Relaxed structures from a DFT study of these cases:
- a 2-atom Ru cluster on monolayer 1T-PtSe2
- a single Ru adatom on monolayer 1T-PtSe2
- a 3-atom Ru cluster on monolayer 1T-PtSe2
- a 4-atom Ru cluster on monolayer 1T-PtSe2
- a 5-atom Ru cluster on monolayer 1T-PtSe2
- a 6-atom Ru cluster on monolayer 1T-PtSe2

They can include metastable forms and reference structures, such as a clean host or a free molecule. Learned potentials proposed many of the starting structures, and made any amorphous part.

A slab (Pt16Ru6Se32, net moment 1.4 μB), relaxed in PBEsol:
54
Lattice="14.8016 0 0 7.4008 12.8186 0 0 0 21.2933" pbc="T T F"
Se 10.983 2.205 1.813
Se 14.92 2.207 1.787
Se 20.35 11.612 1.787
Se 12.936 5.553 1.971
Se 9.485 11.615 1.99
Se 16.461 11.658 1.97
Se 3.726 2.124 2.141
Se 7.364 2.104 2.137
Se 9.261 5.389 2.137
Se 16.64 5.366 2.117
Se 7.424 8.53 2.141
Se 11.1 8.543 2.141
Se 18.474 8.544 2.117
Se 14.772 8.563 2.089
Se 12.953 11.752 2.141
Se 5.551 5.341 2.163
Pt 12.931 3.265 2.997
Pt 7.52 12.75 2.973
Pt 18.439 12.806 2.997
Pt 16.628 3.204 3.346
Pt 20.341 9.635 3.346
Pt 9.262 3.198 3.351
Pt 11.123 6.425 3.446
Pt 14.778 6.442 3.4
Pt 18.489 6.417 3.432
Pt 9.282 9.597 3.45
Pt 12.952 9.613 3.423
Pt 16.612 9.618 3.4
Pt 11.131 12.8 3.45
Pt 14.799 12.792 3.445
Pt 5.548 3.2 3.455
Pt 7.404 6.413 3.455
Se 13.066 1.002 4.092
Se 9.405 1.046 4.632
Se 1.704 1.064 4.58
Se 11.197 4.15 4.633
Se 14.656 4.181 4.583
Se 7.332 10.811 4.58
Se 18.509 10.854 4.583
Se 3.655 4.262 4.719
Se 7.436 4.253 4.721
Se 5.537 7.523 4.719
Se 12.964 7.491 4.732
Se 16.636 7.487 4.723
Se 14.796 10.665 4.732
Se 5.56 1.072 4.773
Se 9.252 7.467 4.773
Se 11.12 10.671 4.75
Ru 11.535 0.363 5.78
Ru 12.854 2.647 5.78
Ru 14.879 1.234 6.476
Ru 21.172 12.134 6.476
Ru 12.217 0.171 7.982
Ru 13.361 2.152 7.982

A slab (Pt16Ru6Se32, net moment 1.4 μB), relaxed in rev-vdW-DF2:
54
Lattice="14.8747 0 0 7.4374 12.8819 0 0 0 21.3984" pbc="T T F"
Se 11.051 2.207 1.826
Se 14.984 2.214 1.791
Se 20.448 11.681 1.791
Se 12.998 5.57 1.956
Se 9.525 11.677 1.965
Se 16.549 11.722 1.956
Se 3.744 2.14 2.118
Se 7.401 2.117 2.117
Se 5.579 5.367 2.142
Se 9.305 5.413 2.117
Se 16.723 5.392 2.094
Se 7.456 8.569 2.117
Se 11.151 8.588 2.116
Se 14.845 8.605 2.064
Se 18.567 8.585 2.094
Se 13.013 11.812 2.116
Pt 12.997 3.28 3.048
Pt 7.559 12.812 3.011
Pt 18.533 12.869 3.048
Pt 9.307 3.214 3.371
Pt 16.712 3.222 3.36
Pt 18.58 6.449 3.442
Pt 14.851 6.474 3.407
Pt 13.015 9.662 3.427
Pt 16.693 9.665 3.407
Pt 20.441 9.68 3.36
Pt 5.576 3.217 3.467
Pt 7.44 6.444 3.467
Pt 11.176 6.459 3.452
Pt 9.331 9.643 3.45
Pt 11.188 12.862 3.451
Pt 14.869 12.855 3.452
Se 13.134 1.004 4.164
Se 1.728 1.075 4.636
Se 14.745 4.215 4.644
Se 7.373 10.848 4.634
Se 18.596 10.887 4.643
Se 9.437 1.058 4.698
Se 11.239 4.181 4.698
Se 5.586 1.076 4.811
Se 3.674 4.285 4.764
Se 7.472 4.274 4.767
Se 9.299 7.507 4.811
Se 13.027 7.528 4.769
Se 16.718 7.524 4.763
Se 5.564 7.558 4.763
Se 11.173 10.725 4.784
Se 14.868 10.718 4.769
Ru 11.594 0.37 5.88
Ru 12.91 2.657 5.879
Ru 14.962 1.24 6.565
Ru 21.285 12.186 6.569
Ru 12.285 0.166 8.091
Ru 13.438 2.164 8.089
